Relaxed surfaces of V3Zn (Pm-3n)

Miller indices refer to the conventional cell with roughly a = 4.8 Å. A slab's termination, or an adsorbate's site, needn't be the most stable one. Unless it was free, the lattice is the bulk crystal's, which may come from another functional.

A (111) slab (48 V and 16 Zn atoms), relaxed in r2SCAN:
64
Lattice="6.7288 0 0 0.2088 11.7727 0 0 0 25.6881" pbc="T T F"
Zn 6.601 0.123 7.361
V 5.271 8.041 8.015
V 3.937 0.427 8.116
V 1.688 2.075 8.093
V 4.301 3.34 8.084
V 0.766 6.384 8.136
V 1.052 9.385 8.083
Zn 6.75 3.981 8.714
Zn 3.493 9.808 8.768
V 5.008 6.019 9.332
V 1.575 0.063 9.389
V 5.812 1.533 9.357
V 2.555 4.462 9.402
V 2.601 7.407 9.388
V 6.007 10.398 9.379
Zn 3.299 1.996 10.117
Zn 6.793 7.924 10.109
V 5.02 3.966 10.689
V 0.868 5.433 10.721
V 0.762 2.479 10.789
V 4.248 8.353 10.829
V 1.768 9.851 10.76
V 4.316 11.311 10.763
Zn 6.624 0.074 11.462
Zn 3.376 5.941 11.476
V 2.485 3.517 12.115
V 5.9 6.469 12.141
V 5.942 9.416 12.118
V 2.419 0.58 12.16
V 4.95 2.048 12.171
V 1.724 7.932 12.19
Zn 6.672 3.995 12.818
Zn 3.421 9.883 12.871
V 4.934 0.057 13.517
V 0.737 1.525 13.528
V 1.64 5.947 13.498
V 4.192 7.409 13.548
V 4.151 4.462 13.57
V 0.879 10.361 13.573
Zn 3.26 2.032 14.226
Zn 6.716 7.937 14.212
V 5.777 2.567 14.925
V 1.596 4.027 14.928
V 5.845 5.525 14.859
V 2.602 11.4 14.899
V 2.496 8.445 14.967
V 5.073 9.912 14.999
Zn 6.586 0.11 15.571
Zn 3.3 5.954 15.579
V 4.072 0.573 16.331
V 1.581 2.042 16.299
V 4.086 3.48 16.309
V 0.763 6.471 16.299
V 0.809 9.417 16.286
V 5.086 7.86 16.356
Zn 6.601 4.07 16.92
Zn 3.342 9.898 16.974
V 1.468 0.031 17.596
V 5.948 1.678 17.573
V 2.312 4.494 17.606
V 2.598 7.495 17.551
V 5.792 10.539 17.605
V 4.823 5.837 17.673
Zn 3.284 1.983 18.328
